Relaxed surfaces of Ca3PdCu (P21/m)

Miller indices refer to the conventional cell with roughly a = 8.0 Å, b = 4.2 Å, c = 8.4 Å, beta = 110.2°. A slab's termination, or an adsorbate's site, needn't be the most stable one. Unless it was free, the lattice is the bulk crystal's, which may come from another functional.

A (101) slab (12 Ca, 4 Cu and 4 Pd atoms), relaxed in RPBE with the first 12 atoms held:
20
Lattice="4.257 0 0 0 13.6979 0 0 0 23.5572" pbc="T T F"
Ca 1.064 1.046 6.511
Ca 3.193 11.506 6.784
Ca 3.193 4.079 7.562
Ca 3.193 7.656 8.009
Cu 1.064 9.932 8.277
Pd 3.193 0.955 8.532
Pd 1.064 5.596 9.124
Cu 3.193 10.323 9.415
Ca 1.064 12.66 9.657
Ca 1.064 2.54 10.038
Ca 1.064 8.412 11.02
Ca 3.193 5.286 11.396
Ca 3.193 11.165 12.196
Cu 1.064 3.566 12.993
Pd 1.064 12.842 12.987
Ca 3.193 1.214 13.058
Pd 3.193 8.33 13.348
Cu 3.193 4.133 14.076
Ca 1.064 6.339 14.394
Ca 1.064 10.039 14.769

A (101) slab with H added as an adsorbate (24 Ca, 8 Cu, 1 H and 8 Pd atoms), relaxed in RPBE with the first 22 atoms held:
41
Lattice="8.514 0 0 0 13.6979 0 0 0 23.5572" pbc="T T F"
Ca 1.064 9.936 6.174
Ca 5.321 9.936 6.174
Ca 1.064 6.292 6.65
Ca 5.321 6.292 6.65
Cu 3.193 4.109 6.989
Cu 7.45 4.109 6.989
Pd 3.193 8.29 7.667
Pd 7.45 8.29 7.667
Pd 1.064 12.835 7.935
Pd 5.321 12.835 7.935
Ca 3.193 1.209 7.993
Ca 7.45 1.209 7.993
Cu 1.064 3.548 8.072
Cu 5.321 3.548 8.072
Ca 3.193 11.158 8.679
Ca 7.45 11.158 8.679
Ca 3.193 5.286 9.661
Ca 7.45 5.286 9.661
Ca 1.064 8.412 10.038
Ca 5.321 8.412 10.038
Ca 1.064 2.54 11.02
Ca 5.321 2.54 11.02
Ca 1.064 12.715 11.134
Ca 5.321 12.697 11.258
Cu 3.229 10.284 11.57
Cu 7.413 10.284 11.57
Pd 5.321 5.641 11.943
Pd 1.064 5.671 11.934
Pd 3.162 0.954 12.582
Pd 7.481 0.954 12.582
Cu 1.064 9.943 12.638
Cu 5.321 10.021 12.838
Ca 3.203 7.672 13.058
Ca 7.439 7.672 13.058
Ca 3.172 4.089 13.503
Ca 7.47 4.089 13.503
Ca 3.015 11.669 14.193
Ca 7.627 11.669 14.193
Ca 5.321 1.066 14.507
Ca 1.064 0.977 14.616
H 1.064 12.457 15.316

A (101) slab with H added as an adsorbate (24 Ca, 8 Cu, 1 H and 8 Pd atoms), relaxed in RPBE with the first 22 atoms held:
41
Lattice="8.514 0 0 0 13.6979 0 0 0 23.5572" pbc="T T F"
Ca 1.064 9.936 6.174
Ca 5.321 9.936 6.174
Ca 1.064 6.292 6.65
Ca 5.321 6.292 6.65
Cu 3.193 4.109 6.989
Cu 7.45 4.109 6.989
Pd 3.193 8.29 7.667
Pd 7.45 8.29 7.667
Pd 1.064 12.835 7.935
Pd 5.321 12.835 7.935
Ca 3.193 1.209 7.993
Ca 7.45 1.209 7.993
Cu 1.064 3.548 8.072
Cu 5.321 3.548 8.072
Ca 3.193 11.158 8.679
Ca 7.45 11.158 8.679
Ca 3.193 5.286 9.661
Ca 7.45 5.286 9.661
Ca 1.064 8.412 10.038
Ca 5.321 8.412 10.038
Ca 1.064 2.54 11.02
Ca 5.321 2.54 11.02
Ca 1.064 12.699 11.194
Ca 5.321 12.689 11.185
Cu 3.192 10.264 11.541
Cu 7.45 10.264 11.541
Pd 1.064 5.697 11.868
Pd 5.321 5.607 11.992
Pd 3.177 0.924 12.57
Pd 7.466 0.924 12.57
Cu 1.064 9.95 12.734
Cu 5.321 9.98 12.731
Ca 3.218 7.656 13.041
Ca 7.425 7.656 13.041
Ca 3.025 4.079 13.595
Ca 7.618 4.079 13.595
Ca 3.176 11.656 14.116
Ca 7.467 11.656 14.116
Ca 5.321 1.085 14.509
Ca 1.064 1.176 14.579
H 1.064 3.438 14.844

A (101) slab with H added as an adsorbate (24 Ca, 8 Cu, 1 H and 8 Pd atoms), relaxed in RPBE with the first 24 atoms held:
41
Lattice="8.514 0 0 0 13.6979 0 0 0 23.5572" pbc="T T F"
Ca 1.064 1.046 6.511
Ca 5.321 1.046 6.511
Ca 3.193 11.506 6.784
Ca 7.45 11.506 6.784
Ca 3.193 4.079 7.562
Ca 7.45 4.079 7.562
Ca 3.193 7.656 8.009
Ca 7.45 7.656 8.009
Cu 1.064 9.932 8.277
Cu 5.321 9.932 8.277
Pd 3.193 0.955 8.532
Pd 7.45 0.955 8.532
Pd 1.064 5.596 9.124
Pd 5.321 5.596 9.124
Cu 3.193 10.323 9.415
Cu 7.45 10.323 9.415
Ca 1.064 12.66 9.657
Ca 5.321 12.66 9.657
Ca 1.064 2.54 10.038
Ca 5.321 2.54 10.038
Ca 1.064 8.412 11.02
Ca 5.321 8.412 11.02
Ca 3.193 5.286 11.396
Ca 7.45 5.286 11.396
Ca 3.193 11.179 12.202
Ca 7.45 11.158 12.203
Pd 1.062 12.867 12.945
Pd 5.323 12.867 12.945
Cu 1.083 3.56 12.992
Cu 5.303 3.56 12.992
Ca 3.193 1.246 13.094
Ca 7.45 1.224 13.114
Pd 3.193 8.379 13.319
Pd 7.45 8.312 13.373
Cu 7.45 4.146 14.031
Cu 3.193 4.173 14.155
Ca 1.142 6.305 14.465
Ca 5.244 6.305 14.465
Ca 1.054 10.041 14.758
Ca 5.331 10.041 14.758
H 3.193 5.281 15.37
